Relaxed structures: R-3c LaAlO3(11-20) on Fd-3m Si(110)

1 cell of LaAlO3(11-20) on 2 of Si(110), with [1-10-1] along [001]; the film is strained by +1.8% and +1.5% in the plane and −0.7% along its normal. The learned potential PET-MAD placed the film on the substrate, for up to three pairs of terminations. DFT then relaxed up to 6 Å on each side of the interface, with the rest of the substrate held and the rest of the film rigid, and the same atoms of each slab alone.

The interface (14 Al, 4 H, 14 La, 42 O and 48 Si atoms), relaxed in r2SCAN+rVV10:
122
Lattice="0 5.431 0 -7.6806 0 0 0 0 56" pbc="T T F"
H -7.673 2.223 7.03
H -3.832 2.223 7.03
H -5.749 4.58 7.03
H -1.909 4.58 7.03
Si -5.753 0.02 8.246
Si -1.913 0.02 8.246
Si -7.672 1.355 8.247
Si -3.832 1.355 8.247
Si -7.675 2.723 10.146
Si -3.835 2.723 10.146
Si -5.754 4.077 10.145
Si -1.914 4.077 10.145
Si -5.758 0.004 12.06
Si -1.918 0.004 12.06
Si -7.677 1.359 12.059
Si -3.836 1.359 12.059
Si -3.84 2.716 13.973
Si 0 2.716 13.973
Si -5.76 4.073 13.973
Si -1.92 4.073 13.973
Si -5.76 0 15.893
Si -1.92 0 15.893
Si -3.84 1.358 15.893
Si 0 1.358 15.893
Si -3.84 2.716 17.814
Si 0 2.716 17.814
Si -5.76 4.073 17.814
Si -1.92 4.073 17.814
Si -5.76 0 19.734
Si -1.92 0 19.734
Si -3.84 1.358 19.734
Si 0 1.358 19.734
Si -3.84 2.716 21.654
Si 0 2.716 21.654
Si -5.76 4.073 21.654
Si -1.92 4.073 21.654
Si -5.76 0 23.574
Si -1.92 0 23.574
Si -3.84 1.358 23.574
Si 0 1.358 23.574
Si -7.679 2.715 25.494
Si -3.841 2.716 25.49
Si -5.76 4.075 25.506
Si -1.92 4.073 25.502
Si -5.759 0.012 27.432
Si -1.921 0.018 27.419
Si -7.678 1.369 27.416
Si -3.842 1.375 27.413
Si -5.768 4.002 29.293
Si -1.914 4.004 29.269
Si -3.835 2.609 29.406
Si -0.006 2.6 29.41
O -5.784 4.875 30.818
O -1.898 4.872 30.785
La -3.835 0.73 31.927
La -0.005 0.742 31.957
Al -1.929 3.625 32.145
Al -5.753 3.608 32.164
O -3.843 3.619 32.209
O 0 3.587 32.279
O -5.718 1.994 33.044
O -1.968 2.08 33.138
O -1.953 4.905 33.429
O -5.732 4.817 33.526
O -7.678 0.926 34.591
Al -5.774 0.882 34.652
Al -1.908 0.872 34.651
La -3.823 3.586 34.683
La -0.014 3.619 34.706
O -3.845 0.917 34.761
O -5.831 2.377 35.855
O -1.851 2.254 35.976
O -1.829 4.963 35.994
O -5.851 5.095 36.12
O -3.843 3.616 37.179
La -3.845 0.901 37.329
La -0.004 0.9 37.315
Al -5.763 3.615 37.322
Al -1.922 3.616 37.322
O -0.003 3.614 37.463
O -5.659 2.181 38.573
O -2.023 5.049 38.574
O -2.026 2.334 38.726
O -5.659 4.897 38.727
O -0.003 0.901 39.835
Al -5.763 0.9 39.978
Al -1.922 0.9 39.978
La -3.844 3.616 39.972
La -0.004 3.617 39.985
O -3.843 0.899 40.12
O -5.863 2.333 41.23
O -1.818 4.897 41.229
O -1.819 2.182 41.383
O -5.867 5.049 41.383
O -3.843 3.616 42.491
La -3.845 0.901 42.641
La -0.004 0.9 42.628
Al -5.763 3.615 42.634
Al -1.922 3.616 42.635
O -0.003 3.614 42.776
O -2.005 5.115 43.816
O -5.664 4.983 43.937
O -5.659 2.258 43.967
O -2.033 2.377 44.081
O -0.006 0.974 45.181
Al -5.754 0.891 45.292
Al -1.931 0.904 45.291
La -7.662 3.555 45.277
La -3.863 3.602 45.284
O -3.841 0.872 45.417
O -1.818 4.817 46.375
O -5.883 4.889 46.452
O -5.795 2.212 46.75
O -1.886 2.146 46.839
Al -1.89 3.765 47.848
O -3.852 3.555 47.909
Al -5.788 3.789 47.874
La -7.676 0.81 48.004
La -3.842 0.808 48.006
O -7.673 3.477 48.069
O -1.929 5.262 48.913
O -5.748 5.282 48.962

The strained slab of R-3c LaAlO3(11-20) alone (14 Al, 14 La and 42 O atoms), relaxed in r2SCAN+rVV10:
70
Lattice="0 5.431 0 -7.6806 0 0 0 0 32" pbc="T T F"
O -1.907 5.29 7.014
O -5.771 5.275 7.066
O -3.835 3.49 7.907
La -3.836 0.841 7.953
La -0.003 0.838 7.952
O -0.01 3.569 8.067
Al -5.73 3.788 8.126
Al -1.952 3.81 8.101
O -5.727 2.161 9.128
O -1.955 2.22 9.205
O -2.046 4.899 9.523
O -5.656 4.827 9.601
O -7.679 0.89 10.542
Al -5.772 0.918 10.681
Al -1.913 0.902 10.681
La -3.824 3.571 10.7
La -0.018 3.615 10.683
O -3.846 0.992 10.788
O -5.874 2.395 11.887
O -1.816 2.276 11.997
O -1.823 5 12.037
O -5.848 5.131 12.157
O -3.842 3.629 13.202
La -0.003 0.913 13.339
Al -5.762 3.628 13.345
Al -1.922 3.629 13.345
La -3.844 0.914 13.352
O -0.002 3.627 13.486
O -5.658 2.194 14.596
O -2.023 5.062 14.597
O -2.026 2.347 14.75
O -5.659 4.91 14.75
O -0.002 0.914 15.858
Al -5.762 0.913 16.002
Al -1.922 0.913 16.001
La -3.844 3.629 15.995
La -0.004 3.63 16.008
O -3.843 0.912 16.143
O -5.863 2.346 17.253
O -1.818 4.91 17.252
O -1.819 2.195 17.406
O -5.866 5.062 17.406
O -3.842 3.629 18.515
La -3.844 0.914 18.665
La -0.003 0.913 18.651
Al -5.762 3.628 18.658
Al -1.922 3.629 18.658
O -0.002 3.627 18.799
O -2.005 5.128 19.839
O -5.658 2.271 19.99
O -5.664 4.996 19.96
O -2.033 2.39 20.105
O -0.006 0.987 21.205
Al -5.753 0.904 21.316
Al -1.93 0.917 21.315
La -7.662 3.568 21.3
La -3.863 3.615 21.307
O -3.84 0.885 21.44
O -1.818 4.83 22.398
O -5.883 4.902 22.476
O -5.794 2.225 22.773
O -1.886 2.159 22.863
O -3.851 3.568 23.933
Al -5.788 3.802 23.897
Al -1.89 3.779 23.871
La -7.676 0.823 24.027
La -3.841 0.821 24.029
O -7.673 3.49 24.093
O -1.928 5.275 24.936
O -5.748 5.295 24.985

The interface (14 Al, 4 H, 14 La, 42 O and 48 Si atoms), relaxed in r2SCAN+rVV10:
122
Lattice="0 5.431 0 -7.6806 0 0 0 0 56" pbc="T T F"
H -7.673 2.223 7.092
H -3.832 2.223 7.092
H -5.749 4.58 7.092
H -1.909 4.58 7.092
Si -5.753 0.02 8.308
Si -1.913 0.02 8.308
Si -7.672 1.355 8.309
Si -3.832 1.355 8.309
Si -7.675 2.723 10.208
Si -3.835 2.723 10.208
Si -5.754 4.077 10.207
Si -1.914 4.077 10.207
Si -5.758 0.004 12.122
Si -1.918 0.004 12.122
Si -7.677 1.359 12.121
Si -3.836 1.359 12.121
Si -3.84 2.716 14.035
Si 0 2.716 14.035
Si -5.76 4.073 14.035
Si -1.92 4.073 14.035
Si -5.76 0 15.955
Si -1.92 0 15.955
Si -3.84 1.358 15.955
Si 0 1.358 15.955
Si -3.84 2.716 17.875
Si 0 2.716 17.875
Si -5.76 4.073 17.875
Si -1.92 4.073 17.875
Si -5.76 0 19.796
Si -1.92 0 19.796
Si -3.84 1.358 19.796
Si 0 1.358 19.796
Si -3.84 2.716 21.716
Si 0 2.716 21.716
Si -5.76 4.073 21.716
Si -1.92 4.073 21.716
Si -5.76 0 23.636
Si -1.92 0 23.636
Si -3.84 1.358 23.636
Si 0 1.358 23.636
Si -3.851 2.725 25.549
Si -1.912 4.064 25.548
Si -7.673 2.707 25.57
Si -5.771 4.081 25.57
Si -1.923 0.013 27.439
Si -3.842 1.345 27.439
Si -0.001 1.362 27.516
Si -5.763 5.425 27.517
Si -3.768 2.556 29.421
Si -0.159 2.827 29.373
Si -5.609 3.959 29.374
Si -1.998 4.232 29.42
O -0.69 1.972 30.81
O -5.083 4.814 30.812
La -2.884 0.677 31.857
La -6.727 0.679 32.022
Al -0.983 3.34 32.09
Al -4.789 3.445 32.091
O -6.726 3.387 32.227
O -2.886 3.397 32.175
O -4.782 1.847 33.085
O -0.984 4.934 33.088
O -1.024 2.144 33.471
O -4.754 4.636 33.477
O -6.727 0.68 34.553
Al -4.803 0.663 34.639
Al -0.97 0.691 34.639
O -2.886 0.673 34.745
La -6.727 3.394 34.667
La -2.887 3.394 34.654
O -4.882 2.151 35.841
O -0.887 4.636 35.843
O -0.879 1.918 36.092
O -4.897 4.869 36.093
O -2.887 3.393 37.159
La -6.728 0.677 37.296
La -2.889 0.678 37.309
Al -4.806 3.393 37.302
Al -0.966 3.393 37.303
O -6.727 3.391 37.444
O -4.703 1.958 38.553
O -1.067 4.826 38.554
O -1.07 2.111 38.707
O -4.703 4.675 38.707
O -6.727 0.678 39.816
Al -4.806 0.677 39.959
Al -0.966 0.677 39.959
La -6.729 3.394 39.965
La -2.888 3.393 39.952
O -2.887 0.676 40.1
O -4.907 2.111 41.21
O -0.862 4.674 41.209
O -0.863 1.959 41.363
O -4.911 4.826 41.363
O -2.887 3.393 42.472
La -6.728 0.677 42.608
La -2.889 0.678 42.622
Al -4.806 3.393 42.615
Al -0.966 3.393 42.615
O -6.727 3.391 42.756
O -4.722 1.881 43.783
O -1.048 4.904 43.784
O -1.043 2.168 44.084
O -4.731 4.619 44.084
O -6.728 0.677 45.198
Al -4.798 0.679 45.272
Al -0.975 0.677 45.271
La -6.73 3.396 45.256
La -2.889 3.394 45.268
O -2.887 0.676 45.37
O -4.851 2.198 46.326
O -0.921 4.588 46.326
O -0.927 1.917 46.87
O -4.847 4.871 46.87
Al -4.824 3.176 47.836
Al -0.949 3.612 47.838
O -2.888 3.392 47.886
La -6.729 0.679 48.007
La -2.888 0.68 47.977
O -6.728 3.393 47.983
O -4.796 1.699 48.91
O -0.98 5.087 48.913

The strained slab of R-3c LaAlO3(11-20) alone (14 Al, 14 La and 42 O atoms), relaxed in r2SCAN+rVV10:
70
Lattice="0 5.431 0 -7.6806 0 0 0 0 32" pbc="T T F"
O -0.961 1.706 7.04
O -4.824 5.074 7.042
La -2.892 0.674 7.939
La -6.733 0.675 7.96
O -2.892 3.39 7.978
Al -0.99 3.171 8.115
O -6.731 3.388 8.065
Al -4.795 3.608 8.115
O -4.776 1.908 9.072
O -1.007 4.87 9.07
O -1.015 2.199 9.626
O -4.77 4.579 9.626
O -6.733 0.674 10.572
Al -4.823 0.67 10.68
O -2.892 0.672 10.742
Al -0.962 0.677 10.68
La -6.733 3.389 10.68
La -2.893 3.389 10.698
O -4.885 2.167 11.861
O -0.897 4.611 11.861
O -0.89 1.874 12.17
O -4.895 4.903 12.17
O -2.892 3.389 13.2
La -6.733 0.673 13.337
Al -4.812 3.388 13.343
Al -0.971 3.389 13.344
La -2.894 0.674 13.35
O -6.733 3.387 13.485
O -4.708 1.954 14.594
O -1.072 4.822 14.595
O -1.076 2.106 14.748
O -4.708 4.67 14.748
O -6.732 0.673 15.857
Al -4.812 0.673 16
Al -0.971 0.673 16
La -6.734 3.389 16.007
La -2.893 3.389 15.993
O -2.892 0.671 16.141
O -4.913 2.106 17.252
O -0.868 4.67 17.25
O -0.868 1.955 17.404
O -4.916 4.822 17.404
O -2.892 3.389 18.513
La -6.733 0.673 18.65
La -2.894 0.674 18.663
Al -4.812 3.388 18.656
Al -0.971 3.389 18.656
O -6.733 3.387 18.797
O -4.727 1.877 19.824
O -1.053 4.9 19.826
O -1.048 2.164 20.126
O -4.736 4.614 20.125
O -6.733 0.673 21.239
Al -4.803 0.675 21.313
Al -0.981 0.673 21.312
La -6.735 3.392 21.297
La -2.894 3.39 21.309
O -2.892 0.672 21.412
O -4.857 2.194 22.367
O -0.926 4.584 22.367
O -0.932 1.913 22.912
O -4.852 4.867 22.911
Al -4.829 3.171 23.877
O -2.894 3.388 23.927
Al -0.954 3.608 23.879
La -6.734 0.675 24.048
La -2.893 0.676 24.018
O -6.733 3.389 24.024
O -4.801 1.695 24.951
O -0.985 5.082 24.954

The interface (14 Al, 4 H, 14 La, 42 O and 48 Si atoms), relaxed in r2SCAN+rVV10:
122
Lattice="0 5.431 0 -7.6806 0 0 0 0 56" pbc="T T F"
H -7.673 2.223 7.081
H -3.832 2.223 7.081
H -5.749 4.58 7.081
H -1.909 4.58 7.081
Si -5.753 0.02 8.296
Si -1.913 0.02 8.296
Si -7.672 1.355 8.297
Si -3.832 1.355 8.297
Si -7.675 2.723 10.197
Si -3.835 2.723 10.197
Si -5.754 4.077 10.195
Si -1.914 4.077 10.195
Si -5.758 0.004 12.111
Si -1.918 0.004 12.111
Si -7.677 1.359 12.109
Si -3.836 1.359 12.109
Si -3.84 2.716 14.024
Si 0 2.716 14.024
Si -5.76 4.073 14.024
Si -1.92 4.073 14.024
Si -5.76 0 15.944
Si -1.92 0 15.944
Si -3.84 1.358 15.944
Si 0 1.358 15.944
Si -3.84 2.716 17.864
Si 0 2.716 17.864
Si -5.76 4.073 17.864
Si -1.92 4.073 17.864
Si -5.76 0 19.784
Si -1.92 0 19.784
Si -3.84 1.358 19.784
Si 0 1.358 19.784
Si -3.84 2.716 21.705
Si 0 2.716 21.705
Si -5.76 4.073 21.705
Si -1.92 4.073 21.705
Si -5.76 0 23.625
Si -1.92 0 23.625
Si -3.84 1.358 23.625
Si 0 1.358 23.625
Si -3.834 2.724 25.539
Si -5.77 4.066 25.541
Si -0.008 2.708 25.556
Si -1.913 4.078 25.556
Si -5.761 0.011 27.437
Si -3.843 1.345 27.433
Si -0.003 1.363 27.499
Si -1.922 5.426 27.497
Si -3.912 2.554 29.419
Si -7.535 2.827 29.353
Si -2.073 3.963 29.352
Si -5.691 4.231 29.423
O -7.026 1.967 30.785
O -2.59 4.818 30.784
La -4.8 0.682 31.877
La -0.961 0.67 32.033
Al -6.707 3.324 32.073
Al -2.899 3.456 32.071
O -4.803 3.367 32.157
O -0.961 3.405 32.229
O -2.896 1.908 33.152
O -6.686 4.871 33.151
O -6.655 2.076 33.398
O -2.975 4.703 33.394
O -0.963 0.659 34.542
Al -2.885 0.645 34.639
Al -6.721 0.699 34.638
La -4.805 3.389 34.635
La -0.964 3.387 34.668
O -4.803 0.684 34.763
O -2.794 2.037 35.946
O -6.803 4.735 35.945
O -6.836 2.026 35.98
O -2.779 4.746 35.978
O -4.803 3.387 37.154
La -4.805 0.672 37.304
La -0.964 0.671 37.291
Al -6.723 3.386 37.297
Al -2.883 3.386 37.297
O -0.963 3.385 37.439
O -6.619 1.952 38.548
O -2.983 4.819 38.549
O -2.987 2.104 38.702
O -6.62 4.668 38.702
O -0.963 0.671 39.811
La -4.804 3.386 39.947
Al -6.723 0.671 39.954
Al -2.883 0.67 39.953
La -0.965 3.387 39.961
O -4.804 0.669 40.095
O -6.824 2.104 41.205
O -2.779 4.667 41.204
O -2.78 1.952 41.358
O -6.827 4.82 41.358
O -4.803 3.387 42.467
La -4.805 0.672 42.617
La -0.964 0.671 42.603
Al -6.723 3.386 42.61
Al -2.883 3.386 42.61
O -0.963 3.385 42.751
O -2.992 1.959 43.863
O -6.611 4.812 43.863
O -6.642 2.08 43.997
O -2.962 4.691 43.998
O -0.963 0.668 45.174
Al -6.714 0.652 45.267
Al -2.892 0.689 45.267
La -4.807 3.389 45.259
La -0.967 3.389 45.258
O -4.803 0.67 45.386
O -2.815 2.169 46.363
O -6.788 4.6 46.362
O -6.772 1.931 46.835
O -2.833 4.838 46.834
Al -2.863 3.158 47.853
O -4.804 3.385 47.892
Al -6.743 3.612 47.854
La -4.806 0.672 47.973
La -0.965 0.673 48.003
O -0.964 3.385 48.014
O -2.903 1.674 48.926
O -6.707 5.095 48.926

The strained slab of R-3c LaAlO3(11-20) alone (14 Al, 14 La and 42 O atoms), relaxed in r2SCAN+rVV10:
70
Lattice="0 5.431 0 -7.6806 0 0 0 0 32" pbc="T T F"
O -6.745 1.683 7.022
O -2.871 5.083 7.024
La -4.808 0.667 7.936
O -4.807 3.381 7.94
La -0.968 0.667 7.962
Al -6.707 3.155 8.094
O -0.968 3.38 8.057
Al -2.909 3.609 8.094
O -2.936 1.923 9.102
O -6.681 4.84 9.1
O -6.663 2.172 9.584
O -2.951 4.59 9.585
O -0.967 0.666 10.55
Al -2.877 0.643 10.679
Al -6.739 0.689 10.679
La -4.808 3.382 10.691
La -0.969 3.382 10.685
O -4.808 0.664 10.766
O -2.808 2.077 11.944
O -6.809 4.686 11.944
O -6.838 1.956 12.083
O -2.775 4.806 12.083
O -4.808 3.382 13.201
La -0.968 0.666 13.338
Al -6.727 3.381 13.344
Al -2.887 3.382 13.344
La -4.809 0.667 13.351
O -0.968 3.38 13.485
O -6.623 1.947 14.595
O -2.988 4.815 14.596
O -2.991 2.099 14.748
O -6.624 4.663 14.749
O -0.967 0.666 15.857
Al -6.727 0.666 16
Al -2.887 0.666 16
La -4.809 3.382 15.994
La -0.969 3.382 16.007
O -4.808 0.664 16.142
O -6.828 2.099 17.252
O -2.783 4.663 17.251
O -2.784 1.948 17.405
O -6.831 4.815 17.405
O -4.808 3.382 18.514
La -4.809 0.667 18.663
La -0.968 0.666 18.65
Al -6.727 3.381 18.657
Al -2.887 3.382 18.657
O -0.968 3.38 18.798
O -2.996 1.954 19.909
O -6.615 4.808 19.909
O -6.646 2.075 20.044
O -2.966 4.687 20.044
O -0.967 0.663 21.22
Al -6.718 0.647 21.314
Al -2.896 0.685 21.314
La -4.811 3.384 21.306
La -0.971 3.385 21.305
O -4.807 0.665 21.433
O -2.819 2.164 22.41
O -6.792 4.596 22.409
O -6.776 1.927 22.881
O -2.837 4.834 22.881
Al -2.867 3.154 23.9
O -4.808 3.38 23.939
Al -6.747 3.608 23.9
La -4.81 0.668 24.019
La -0.969 0.668 24.049
O -0.968 3.38 24.06
O -2.907 1.669 24.973
O -6.711 5.09 24.972
